Relaxed structures from a DFT study of these cases, among others:
- tricarbonyl(trimethylenemethane)ruthenium adsorbed on a full inhibitor layer of butanal (bound by butanal → C4H7O* + ½ H2; 4.0 per nm²) on bare W(110)
- the reaction Ru(tmm)(CO)3 → Ru(tmm)(CO)2* + CO* (Ru(tmm)(CO)3 = tricarbonyl(trimethylenemethane)ruthenium) at a full inhibitor layer of butanal (bound by butanal → C4H7O* + ½ H2; 4.0 per nm²) on bare W(110)
- the reaction Ru(tmm)(CO)3 → C7H5O3Ru* + H* (by C-H scission; Ru(tmm)(CO)3 = tricarbonyl(trimethylenemethane)ruthenium) at a full inhibitor layer of butanal (bound by butanal → C4H7O* + ½ H2; 4.0 per nm²) on bare W(110)
- the reaction [C4H7O]* + Ru(tmm)(CO)3 → [C4H7O]Ru(tmm)(CO)2* + CO (Ru(tmm)(CO)3 = tricarbonyl(trimethylenemethane)ruthenium) at a full inhibitor layer of butanal (bound by butanal → C4H7O* + ½ H2; 4.0 per nm²) on bare W(110)
- tricarbonyl(trimethylenemethane)ruthenium adsorbed on a full inhibitor layer of butanal (bound by butanal → C4H7O* + ½ H2; 4.0 per nm²), less one molecule per cell, on bare W(110)
- the reaction [C4H7O]* + Ru(tmm)(CO)3 → [C4H7O]Ru(tmm)(CO)2* + CO (Ru(tmm)(CO)3 = tricarbonyl(trimethylenemethane)ruthenium) at a full inhibitor layer of butanal (bound by butanal → C4H7O* + ½ H2; 4.0 per nm²), less one molecule per cell, on bare W(110)
- the reaction Ru(tmm)(CO)3 → Ru(tmm)(CO)2* + CO* (Ru(tmm)(CO)3 = tricarbonyl(trimethylenemethane)ruthenium) at a full inhibitor layer of butanal (bound by butanal → C4H7O* + ½ H2; 4.0 per nm²), less one molecule per cell, on bare W(110)
- the reaction Ru(tmm)(CO)3 → Ru(tmm)(CO)3* (between the inhibitors; Ru(tmm)(CO)3 = tricarbonyl(trimethylenemethane)ruthenium) at a full inhibitor layer of butanal (bound by butanal → C4H7O* + ½ H2; 4.0 per nm²), less one molecule per cell, on bare W(110)

They can include metastable forms and reference structures, such as a clean host or a free molecule. Learned potentials proposed many of the starting structures, and made any amorphous part.

A slab (C31H48O9RuW84), relaxed in r2SCAN+rVV10 with the first 42 atoms held:
173
Lattice="12.9382 0 0 -5.9863 11.47 0 0 0 30" pbc="T T F"
W 3.862 0.273 6
W 11.586 0.819 6
W 6.373 1.365 6
W 1.159 1.912 6
W 8.883 2.458 6
W 3.669 3.004 6
W -1.545 3.55 6
W 6.179 4.096 6
W 0.965 4.643 6
W 8.69 5.189 6
W 3.476 5.735 6
W -1.738 6.281 6
W 5.986 6.827 6
W 0.772 7.374 6
W 8.497 7.92 6
W 3.283 8.466 6
W -1.931 9.012 6
W 5.793 9.558 6
W 0.579 10.104 6
W -4.635 10.651 6
W 3.09 11.197 6
W 0 0 8.235
W 7.724 0.546 8.235
W 2.51 1.092 8.235
W 10.235 1.639 8.235
W 5.021 2.185 8.235
W -0.193 2.731 8.235
W 7.531 3.277 8.235
W 2.317 3.823 8.235
W 10.042 4.37 8.235
W 4.828 4.916 8.235
W -0.386 5.462 8.235
W 7.338 6.008 8.235
W 2.124 6.554 8.235
W -3.09 7.101 8.235
W 4.635 7.647 8.235
W -0.579 8.193 8.235
W 7.145 8.739 8.235
W 1.931 9.285 8.235
W -3.283 9.832 8.235
W 4.441 10.378 8.235
W -0.772 10.924 8.235
W 6.371 1.358 10.409
W -1.547 3.557 10.45
W 8.689 5.181 10.408
W -1.932 9.004 10.41
W 3.088 11.204 10.45
W 3.863 0.263 10.49
W 11.584 0.825 10.47
W 1.167 1.897 10.486
W 8.875 2.465 10.474
W 3.654 3 10.509
W 6.18 4.086 10.488
W 0.962 4.649 10.469
W 3.485 5.721 10.486
W -1.746 6.289 10.475
W 5.971 6.825 10.508
W 0.77 7.382 10.45
W 8.498 7.911 10.489
W 3.281 8.474 10.469
W 5.802 9.544 10.487
W 0.571 10.112 10.475
W -4.649 10.647 10.51
W 10.233 1.633 12.555
W 4.998 2.149 12.639
W 7.535 3.258 12.566
W 2.271 3.822 12.645
W -0.388 5.458 12.557
W 7.318 5.975 12.631
W -3.084 7.083 12.567
W 4.593 7.645 12.65
W 1.932 9.281 12.555
W -3.304 9.798 12.64
W -0.767 10.906 12.568
W 6.907 11.466 12.649
W 2.11 6.591 12.747
W 7.697 0.54 12.769
W 2.497 1.068 12.836
W -0.204 2.767 12.752
W 10.016 4.363 12.766
W 4.816 4.893 12.828
W -0.605 8.188 12.772
W 7.132 8.715 12.833
W 4.43 10.414 12.756
O 1.172 0.421 14.385
C 9.444 0.429 14.448
C -1.174 4.249 14.448
O 3.487 4.256 14.375
O 5.819 8.056 14.386
C 1.157 8.073 14.451
C 4.022 1.88 14.638
C 4.447 3.281 14.617
C 6.359 5.68 14.637
C 6.78 7.081 14.625
C -4.275 9.515 14.641
C -3.853 10.917 14.628
O 8.085 0.581 14.696
H 9.988 1.401 14.662
O 10.402 4.392 14.696
H -0.637 5.224 14.668
O -0.203 8.226 14.701
H 1.701 9.045 14.666
H 2.923 1.896 14.841
H 7.566 9.527 14.848
C -0.45 3.064 14.939
H 5.268 5.681 14.862
C 1.876 6.882 14.935
C 4.18 10.714 14.944
H -1.164 2.341 15.34
H 7.146 3.762 15.306
H 5.134 3.573 15.404
H 1.165 6.167 15.354
H 7.474 7.373 15.405
H -3.494 7.611 15.37
H 3.466 9.996 15.353
H -3.166 11.211 15.415
H -1.197 11.467 15.435
H 11.987 0.23 15.543
H 8.216 5.109 15.542
H 3.714 7.857 15.494
H 5.839 1.362 15.65
H 1.372 4.041 15.55
C 7.164 4.82 15.613
H -2.455 8.974 15.64
C 4.786 1.068 15.685
C -3.507 8.672 15.662
C 0.673 3.291 15.934
H 3.611 6.167 15.948
C 3.035 7.096 15.889
C 5.306 10.95 15.934
H 1.241 2.361 16.032
H 5.88 10.023 16.033
C 4.221 1.302 17.085
C 6.691 4.958 17.06
H 7.811 8.55 17.121
C -4.072 8.837 17.073
H 10.192 0.83 17.237
H 3.195 0.932 17.176
H -0.413 4.65 17.235
H 5.642 4.667 17.173
H 4.199 2.371 17.314
C 0.154 3.719 17.306
C 2.576 7.494 17.287
H 2.005 8.424 17.257
C 4.794 11.381 17.308
H 6.777 5.995 17.395
H -4.012 9.881 17.391
O -1.031 7.159 17.581
H -0.51 2.959 17.725
H 7.289 4.336 17.728
H 1.929 6.725 17.718
H 4.146 10.613 17.739
O 1.278 11.129 17.697
H 4.823 0.812 17.849
H -3.527 8.229 17.796
H 11.608 0.088 18.001
H 0.976 3.876 18.01
H 3.425 7.642 17.961
C -0.766 7.993 18.317
C 0.663 10.463 18.395
Ru -0.294 9.33 19.608
C -1.956 10.269 19.629
O -2.95 10.83 19.727
H 1.525 7.226 20.243
H 2.431 8.825 20.282
C 1.504 8.289 20.449
H -0.705 7.045 21.271
C -0.681 8.112 21.449
C 0.579 8.787 21.416
H 1.411 10.792 21.372
C 0.505 10.213 21.506
H -1.468 8.508 22.079
H -0.255 10.657 22.137

A slab (C31H48O9RuW84), relaxed in r2SCAN+rVV10 with the first 42 atoms held:
173
Lattice="12.9382 0 0 -5.9863 11.47 0 0 0 30" pbc="T T F"
W 3.862 0.273 6
W 11.586 0.819 6
W 6.373 1.365 6
W 1.159 1.912 6
W 8.883 2.458 6
W 3.669 3.004 6
W -1.545 3.55 6
W 6.179 4.096 6
W 0.965 4.643 6
W 8.69 5.189 6
W 3.476 5.735 6
W -1.738 6.281 6
W 5.986 6.827 6
W 0.772 7.374 6
W 8.497 7.92 6
W 3.283 8.466 6
W -1.931 9.012 6
W 5.793 9.558 6
W 0.579 10.104 6
W -4.635 10.651 6
W 3.09 11.197 6
W 0 0 8.235
W 7.724 0.546 8.235
W 2.51 1.092 8.235
W 10.235 1.639 8.235
W 5.021 2.185 8.235
W -0.193 2.731 8.235
W 7.531 3.277 8.235
W 2.317 3.823 8.235
W 10.042 4.37 8.235
W 4.828 4.916 8.235
W -0.386 5.462 8.235
W 7.338 6.008 8.235
W 2.124 6.554 8.235
W -3.09 7.101 8.235
W 4.635 7.647 8.235
W -0.579 8.193 8.235
W 7.145 8.739 8.235
W 1.931 9.285 8.235
W -3.283 9.832 8.235
W 4.441 10.378 8.235
W -0.772 10.924 8.235
W 6.371 1.357 10.409
W 8.689 5.181 10.409
W 0.77 7.381 10.45
W -1.932 9.005 10.409
W 3.863 0.263 10.488
W 11.584 0.825 10.469
W 1.168 1.898 10.487
W 8.875 2.465 10.473
W 3.655 3.001 10.51
W -1.547 3.558 10.45
W 6.18 4.087 10.488
W 0.964 4.649 10.469
W 3.485 5.721 10.487
W -1.746 6.289 10.473
W 5.972 6.825 10.51
W 8.497 7.91 10.489
W 3.281 8.472 10.47
W 5.802 9.544 10.487
W 0.571 10.111 10.474
W -4.649 10.648 10.51
W 3.088 11.204 10.45
W 10.234 1.636 12.556
W 4.999 2.15 12.635
W 7.536 3.261 12.566
W -0.385 5.459 12.554
W 7.316 5.976 12.636
W -3.086 7.084 12.566
W 1.93 9.281 12.557
W -3.305 9.797 12.638
W -0.769 10.906 12.567
W 6.908 11.469 12.649
W 2.277 3.822 12.651
W 4.592 7.644 12.651
W 7.698 0.54 12.765
W 2.498 1.07 12.832
W -0.206 2.768 12.752
W 10.016 4.364 12.765
W 4.816 4.894 12.831
W 2.114 6.59 12.753
W -0.606 8.186 12.769
W 7.13 8.717 12.835
W 4.43 10.414 12.755
O 1.178 0.427 14.382
C 9.445 0.432 14.443
O 3.507 4.237 14.386
C -1.169 4.259 14.445
C 1.142 8.074 14.447
O 5.814 8.061 14.388
C 4.039 1.86 14.646
C 4.465 3.259 14.628
C 6.356 5.685 14.646
C 6.775 7.086 14.629
C -4.28 9.52 14.636
C -3.852 10.919 14.624
O 8.086 0.581 14.696
H 9.988 1.407 14.654
O 10.41 4.406 14.695
H -0.628 5.236 14.654
O -0.218 8.215 14.699
H 1.68 9.05 14.661
H 7.561 9.535 14.844
H 2.948 1.864 14.872
C -0.444 3.078 14.943
H 5.265 5.684 14.873
C 1.873 6.893 14.94
C 4.186 10.722 14.942
H 7.156 3.773 15.319
H 1.163 6.17 15.35
H -1.158 11.413 15.325
H -1.154 2.364 15.367
H 5.161 3.553 15.407
H 7.467 7.381 15.41
H -3.51 7.616 15.371
H 3.475 10 15.35
H -3.161 11.209 15.409
H 12.006 0.222 15.528
H 1.428 4.008 15.467
H 3.719 7.847 15.523
C 4.845 1.003 15.625
H 5.897 1.293 15.553
C 7.164 4.831 15.626
H 8.215 5.128 15.563
H -2.46 8.975 15.633
C -3.513 8.679 15.657
C 0.706 3.314 15.904
C 2.999 7.131 15.928
C 5.307 10.968 15.934
H 1.234 2.365 16.041
H 3.542 6.189 16.062
H 5.86 10.033 16.067
C 4.369 1.15 17.07
C 6.679 4.968 17.069
H 7.801 8.598 17.114
C -4.075 8.855 17.067
H 3.324 0.846 17.185
H 10.242 0.934 17.184
H 5.629 4.68 17.172
H -0.217 4.829 17.161
H 2 8.599 17.183
C 0.255 3.848 17.262
C 2.485 7.624 17.28
C 4.791 11.456 17.287
H 4.44 2.192 17.394
H 6.767 6.005 17.407
H -3.978 9.893 17.396
H 4.974 0.542 17.744
H -0.473 3.179 17.731
H 7.273 4.346 17.74
H 1.743 6.93 17.684
H 4.096 10.733 17.724
H -3.547 8.226 17.783
H 1.109 3.955 17.937
O -0.59 9.182 17.867
H 11.598 0.137 17.994
O 9.981 5.246 18.046
H 3.298 7.721 18.005
C -0.925 8.402 18.634
C -2.414 5.963 18.753
H 1.255 6.471 19.877
H 0.263 4.926 19.962
Ru -1.522 7.153 19.961
C 0.367 5.968 20.236
C -3.072 8.148 20.461
O -3.992 8.74 20.8
H 0.669 8.389 21.309
C -0.249 6.428 21.44
H -1.635 4.761 21.516
C -0.206 7.844 21.639
C -1.499 5.809 21.754
H -0.748 8.27 22.474
H -2.073 6.187 22.591

A slab (C24H42O6W84), relaxed in r2SCAN+rVV10 with the first 42 atoms held:
156
Lattice="12.9382 0 0 -5.9863 11.47 0 0 0 25" pbc="T T F"
W 3.862 0.273 6
W 11.586 0.819 6
W 6.373 1.365 6
W 1.159 1.912 6
W 8.883 2.458 6
W 3.669 3.004 6
W -1.545 3.55 6
W 6.179 4.096 6
W 0.965 4.643 6
W 8.69 5.189 6
W 3.476 5.735 6
W -1.738 6.281 6
W 5.986 6.827 6
W 0.772 7.374 6
W 8.497 7.92 6
W 3.283 8.466 6
W -1.931 9.012 6
W 5.793 9.558 6
W 0.579 10.104 6
W -4.635 10.651 6
W 3.09 11.197 6
W 0 0 8.235
W 7.724 0.546 8.235
W 2.51 1.092 8.235
W 10.235 1.639 8.235
W 5.021 2.185 8.235
W -0.193 2.731 8.235
W 7.531 3.277 8.235
W 2.317 3.823 8.235
W 10.042 4.37 8.235
W 4.828 4.916 8.235
W -0.386 5.462 8.235
W 7.338 6.008 8.235
W 2.124 6.554 8.235
W -3.09 7.101 8.235
W 4.635 7.647 8.235
W -0.579 8.193 8.235
W 7.145 8.739 8.235
W 1.931 9.285 8.235
W -3.283 9.832 8.235
W 4.441 10.378 8.235
W -0.772 10.924 8.235
W 6.373 1.362 10.409
W 8.696 5.181 10.417
W -1.935 9.009 10.403
W 3.861 0.27 10.481
W 11.58 0.825 10.476
W 1.165 1.91 10.499
W 8.869 2.436 10.468
W 3.656 3.005 10.507
W -1.535 3.571 10.451
W 6.183 4.089 10.487
W 0.964 4.655 10.49
W 3.487 5.718 10.487
W -1.73 6.309 10.464
W 5.974 6.82 10.514
W 0.757 7.363 10.478
W 8.496 7.912 10.484
W 3.28 8.471 10.461
W 5.803 9.544 10.485
W 0.573 10.115 10.465
W -4.647 10.653 10.503
W 3.093 11.207 10.451
W 1.932 9.302 12.541
W -0.761 10.908 12.548
W 10.26 1.664 12.597
W 5.003 2.163 12.635
W 7.529 3.255 12.572
W 9.999 4.376 12.551
W -3.088 7.088 12.566
W -3.301 9.791 12.624
W 6.915 11.452 12.645
W 2.288 3.82 12.658
W 7.321 5.964 12.655
W 2.139 6.628 12.747
W 4.59 7.639 12.651
W 4.425 10.417 12.745
W 7.709 0.551 12.768
W 2.522 1.054 12.823
W -0.21 2.762 12.752
W 4.807 4.882 12.84
W -0.472 5.446 12.758
W -0.611 8.215 12.767
W 7.132 8.726 12.817
O 1.202 0.384 14.353
C 9.442 0.413 14.444
O 3.511 4.234 14.417
C 1.166 8.119 14.416
O 5.825 8.06 14.37
C 4.064 1.848 14.644
C 4.472 3.254 14.635
C 6.784 7.085 14.623
H 1.706 9.104 14.605
C -4.246 9.489 14.637
C -3.823 10.889 14.615
O 8.082 0.59 14.696
H 10.007 1.365 14.693
C 0.199 4.18 14.651
O -0.58 5.318 14.699
C 6.353 5.685 14.655
O -0.19 8.281 14.68
H 2.97 1.833 14.857
H 5.264 5.69 14.889
C 1.907 6.953 14.933
H 7.601 9.492 14.866
C 4.132 10.666 14.928
C -0.376 2.902 15.032
H 1.217 4.351 15.01
H -1.434 3.013 15.278
H 7.162 3.779 15.333
H -3.45 7.575 15.308
H 3.387 9.981 15.332
H -1.128 11.405 15.312
H 5.174 3.542 15.411
H 1.194 6.259 15.372
H 7.471 7.387 15.406
H -3.139 11.194 15.4
H 11.983 0.067 15.488
H 3.752 7.935 15.491
H -2.386 8.927 15.54
C 4.866 0.991 15.623
H 5.917 1.289 15.559
C 7.159 4.835 15.643
H 8.206 5.148 15.578
C -3.437 8.634 15.612
C 3.035 7.226 15.912
C 5.259 10.858 15.919
H 1.469 2.344 15.981
H 3.584 6.292 16.071
H 5.766 9.898 16.064
C 0.396 2.29 16.194
H 0.17 1.237 16.335
H 10.262 0.892 17.148
C 4.38 1.122 17.066
C 6.671 4.965 17.086
H 1.979 8.692 17.123
C -3.912 8.776 17.058
H 3.336 0.816 17.173
H 5.621 4.678 17.183
H 7.983 8.47 17.175
C 2.519 7.749 17.252
C 4.773 11.394 17.266
H 4.448 2.16 17.402
H 0.346 4.114 17.386
H 6.759 5.998 17.431
H -3.843 9.817 17.384
C 0.105 3.052 17.487
H 4.983 0.51 17.74
H 1.828 7.037 17.71
H -3.302 8.171 17.732
H 4.052 10.709 17.72
H -0.952 2.978 17.752
H 7.257 4.333 17.756
H 11.588 0.058 17.967
H 3.34 7.926 17.953
H 0.689 2.65 18.319

A slab (C31H48O9RuW84), relaxed in r2SCAN+rVV10 with the first 42 atoms held:
173
Lattice="12.9382 0 0 -5.9863 11.47 0 0 0 30" pbc="T T F"
W 3.862 0.273 6
W 11.586 0.819 6
W 6.373 1.365 6
W 1.159 1.912 6
W 8.883 2.458 6
W 3.669 3.004 6
W -1.545 3.55 6
W 6.179 4.096 6
W 0.965 4.643 6
W 8.69 5.189 6
W 3.476 5.735 6
W -1.738 6.281 6
W 5.986 6.827 6
W 0.772 7.374 6
W 8.497 7.92 6
W 3.283 8.466 6
W -1.931 9.012 6
W 5.793 9.558 6
W 0.579 10.104 6
W -4.635 10.651 6
W 3.09 11.197 6
W 0 0 8.235
W 7.724 0.546 8.235
W 2.51 1.092 8.235
W 10.235 1.639 8.235
W 5.021 2.185 8.235
W -0.193 2.731 8.235
W 7.531 3.277 8.235
W 2.317 3.823 8.235
W 10.042 4.37 8.235
W 4.828 4.916 8.235
W -0.386 5.462 8.235
W 7.338 6.008 8.235
W 2.124 6.554 8.235
W -3.09 7.101 8.235
W 4.635 7.647 8.235
W -0.579 8.193 8.235
W 7.145 8.739 8.235
W 1.931 9.285 8.235
W -3.283 9.832 8.235
W 4.441 10.378 8.235
W -0.772 10.924 8.235
W 6.382 1.376 10.428
W -1.527 3.563 10.437
W -1.94 9.008 10.394
W 3.085 11.208 10.442
W 3.864 0.276 10.486
W 11.582 0.823 10.463
W 1.171 1.897 10.48
W 8.883 2.46 10.48
W 3.663 3.004 10.502
W 6.187 4.112 10.533
W 0.975 4.65 10.451
W 8.689 5.163 10.471
W 3.485 5.721 10.475
W -1.736 6.291 10.464
W 5.976 6.819 10.525
W 0.767 7.374 10.453
W 8.484 7.89 10.497
W 3.278 8.469 10.454
W 5.805 9.541 10.477
W 0.564 10.114 10.462
W -4.649 10.647 10.498
W -3.08 7.139 12.521
W 1.908 9.285 12.537
W -0.782 10.89 12.536
W 10.262 1.651 12.587
W 2.287 3.808 12.603
W -0.424 5.486 12.617
W 4.564 7.653 12.607
W -3.324 9.795 12.627
W 6.925 11.465 12.632
W 7.729 0.517 12.739
W 4.979 2.189 12.69
W -0.209 2.755 12.703
W 7.554 3.256 12.674
W 10.053 4.318 12.706
W 2.091 6.62 12.739
W 4.432 10.419 12.695
W 2.513 1.049 12.815
W -0.626 8.233 12.752
W 7.15 8.712 12.835
W 4.747 4.92 12.866
W 7.242 5.947 12.878
H 6.617 1.987 13.717
O 1.181 0.385 14.347
C 8.485 4.363 14.291
O -1.517 5.105 14.325
H 8.515 5.549 14.321
O 5.698 8.274 14.32
C 9.445 0.271 14.442
O 3.379 4.242 14.411
C 1.059 8.167 14.401
C 4.348 3.275 14.638
C -0.422 4.271 14.563
H 1.622 9.122 14.637
C -4.296 9.498 14.632
C -3.846 10.888 14.608
O 8.09 0.292 14.688
H 9.923 1.267 14.673
C 3.973 1.859 14.657
H 4.846 6.056 14.727
C 6.557 7.242 14.675
O -0.298 8.34 14.678
H 2.872 1.835 14.83
C 5.957 5.901 14.779
C -0.526 2.87 14.943
C 1.726 6.955 14.901
H 7.556 9.533 14.864
C 4.274 10.619 14.899
H 0.371 4.8 15.087
H 11.4 2.601 15.235
H 3.639 9.802 15.246
H 0.953 6.311 15.327
H -3.6 7.576 15.29
H 5.046 3.563 15.41
H -3.168 11.182 15.401
H -1.193 11.452 15.399
C 9.112 4.014 15.543
H 7.19 7.524 15.513
H -2.45 8.862 15.51
H 11.855 0.378 15.624
H 3.594 7.803 15.576
C -3.513 8.625 15.604
C 4.73 1.037 15.702
H 5.77 1.379 15.724
H 8.219 2.041 15.798
H 1.461 2.936 15.757
H 6.111 10.136 15.897
C 5.356 10.926 15.911
C 0.481 2.536 16.04
H 6.525 4.175 16.005
C 2.787 7.168 15.956
H 0.604 1.459 16.134
C 6.324 5.245 16.116
C 8.948 2.736 16.201
H 9.807 5.982 16.209
H 3.225 6.196 16.155
C 9.809 4.922 16.438
H 7.275 5.703 16.426
H 9.855 2.253 16.559
H -2.149 4.583 16.758
H 4.369 4.959 17.024
H 3.069 0.849 17.104
C 4.117 1.162 17.096
C -3.946 8.784 17.06
H 1.805 8.752 17.08
C 5.301 5.489 17.219
C 2.223 7.756 17.248
H 7.943 8.514 17.212
H 5.073 6.552 17.314
C 4.804 11.035 17.333
H 9.982 0.298 17.396
H 4.143 2.201 17.436
C 0.074 3.107 17.395
H -0.022 4.197 17.367
H -3.829 9.82 17.387
H 1.422 7.126 17.644
H -0.883 2.691 17.715
H -3.34 8.159 17.719
H 4.391 10.077 17.659
H 4.659 0.559 17.825
Ru 8.404 4.06 17.859
H 2.993 7.845 18.02
H 5.583 11.325 18.044
H 0.81 2.86 18.164
H 5.68 5.142 18.18
C 7.07 2.91 18.665
C 9.695 3.397 18.994
C 8.151 5.625 18.964
O 6.383 2.169 19.204
O 8.082 6.541 19.649
O 10.45 2.985 19.755

A slab (C31H48O9RuW84), relaxed in r2SCAN+rVV10 with the first 42 atoms held:
173
Lattice="12.9382 0 0 -5.9863 11.47 0 0 0 30" pbc="T T F"
W 3.862 0.273 6
W 11.586 0.819 6
W 6.373 1.365 6
W 1.159 1.912 6
W 8.883 2.458 6
W 3.669 3.004 6
W -1.545 3.55 6
W 6.179 4.096 6
W 0.965 4.643 6
W 8.69 5.189 6
W 3.476 5.735 6
W -1.738 6.281 6
W 5.986 6.827 6
W 0.772 7.374 6
W 8.497 7.92 6
W 3.283 8.466 6
W -1.931 9.012 6
W 5.793 9.558 6
W 0.579 10.104 6
W -4.635 10.651 6
W 3.09 11.197 6
W 0 0 8.235
W 7.724 0.546 8.235
W 2.51 1.092 8.235
W 10.235 1.639 8.235
W 5.021 2.185 8.235
W -0.193 2.731 8.235
W 7.531 3.277 8.235
W 2.317 3.823 8.235
W 10.042 4.37 8.235
W 4.828 4.916 8.235
W -0.386 5.462 8.235
W 7.338 6.008 8.235
W 2.124 6.554 8.235
W -3.09 7.101 8.235
W 4.635 7.647 8.235
W -0.579 8.193 8.235
W 7.145 8.739 8.235
W 1.931 9.285 8.235
W -3.283 9.832 8.235
W 4.441 10.378 8.235
W -0.772 10.924 8.235
W 6.372 1.372 10.421
W -1.553 3.545 10.423
W 0.766 7.377 10.448
W -1.934 9.012 10.404
W 3.084 11.2 10.444
W 3.865 0.269 10.486
W 11.579 0.822 10.465
W 1.184 1.896 10.471
W 8.867 2.443 10.475
W 3.661 3.011 10.518
W 6.188 4.103 10.517
W 0.961 4.655 10.475
W 8.696 5.178 10.461
W 3.481 5.711 10.482
W -1.736 6.294 10.476
W 5.974 6.817 10.513
W 8.495 7.899 10.503
W 3.275 8.463 10.46
W 5.806 9.545 10.472
W 0.567 10.113 10.471
W -4.647 10.649 10.501
W 1.914 9.26 12.547
W 10.251 1.63 12.597
W 4.993 2.177 12.642
W 7.548 3.198 12.624
W -0.403 5.459 12.582
W -3.06 7.142 12.588
W 4.561 7.637 12.602
W -0.776 10.91 12.556
W 12.914 0.017 12.651
W -0.211 2.762 12.667
W 2.286 3.829 12.675
W 10.041 4.288 12.671
W -3.32 9.794 12.655
W 4.437 10.408 12.699
W 7.712 0.515 12.753
W 2.511 1.06 12.815
W 7.257 5.983 12.767
W 2.101 6.59 12.754
W -0.618 8.186 12.76
W 7.113 8.759 12.807
W 4.807 4.89 12.882
O 9.031 6.045 14.112
O 5.695 8.269 14.315
C 9.448 0.295 14.382
O 1.184 0.48 14.382
O 3.471 4.212 14.432
C 1.103 8.065 14.441
C -0.004 3.511 14.482
H 10.036 1.239 14.605
C 6.633 7.283 14.575
C -3.844 10.971 14.623
O 8.097 0.462 14.682
C 4.059 1.844 14.665
C 4.459 3.259 14.656
C 9.753 4.999 14.713
O -0.254 8.231 14.689
H 1.657 9.027 14.67
C -4.277 9.575 14.678
H 7.957 3.84 14.768
C 9.063 3.759 14.835
C 6.147 5.906 14.76
H 5.034 5.977 14.805
C 1.793 6.861 14.931
H 7.565 9.596 14.861
C 4.221 10.612 14.88
H 3.001 1.813 14.989
H -0.984 11.387 15.064
H 3.544 9.82 15.207
H 6.02 1.307 15.321
H 1.065 6.148 15.333
H 7.353 7.585 15.331
H 5.142 3.566 15.439
H -2.434 5.329 15.424
H -3.145 11.268 15.4
C 5.001 0.946 15.478
H 3.662 7.772 15.502
O 0.023 3.911 15.606
H -3.579 7.719 15.574
H -2.464 9.042 15.686
H 11.72 0.38 15.76
C -3.528 8.791 15.76
C 2.92 7.086 15.921
H 6.074 10.134 15.863
C 5.271 10.871 15.94
H 9.001 1.942 15.987
H 10.573 2.757 15.985
C 9.49 2.911 16.024
C 6.675 5.378 16.096
H 7.755 5.511 16.108
H 3.429 6.133 16.064
H 6.51 4.306 16.215
H 0.596 0.898 16.853
C 4.741 0.863 16.98
H 3.833 0.302 17.207
H 6.244 7.197 17.209
H 1.968 8.601 17.158
C -4.046 9.102 17.163
C 6.093 6.118 17.3
C 2.432 7.616 17.266
H 7.844 8.809 17.274
C 4.68 10.781 17.346
H 4.644 1.859 17.416
C 9.12 3.549 17.367
H 5.029 5.938 17.414
H -3.989 10.169 17.386
H 9.851 0.028 17.485
H 5.571 0.351 17.471
H 8.044 3.678 17.464
C 2.475 4.062 17.549
H 9.599 4.52 17.513
H 4.266 9.783 17.509
O 3.623 4.17 17.632
C 1.091 1.398 17.677
H 11.383 1.813 17.736
Ru 0.672 3.598 17.743
H 1.688 6.949 17.7
H 2.13 1.148 17.842
H -3.467 8.567 17.918
H 3.255 7.708 17.979
H 5.433 10.966 18.114
H 9.436 2.895 18.178
H 6.587 5.79 18.218
C -0.08 5.224 18.348
C -0.993 2.306 18.516
C 0.329 1.858 18.789
O -0.58 6.147 18.821
H 11.373 2.75 19.321
C 1.055 2.736 19.673
H 2.101 2.527 19.867
H 0.519 3.203 20.491
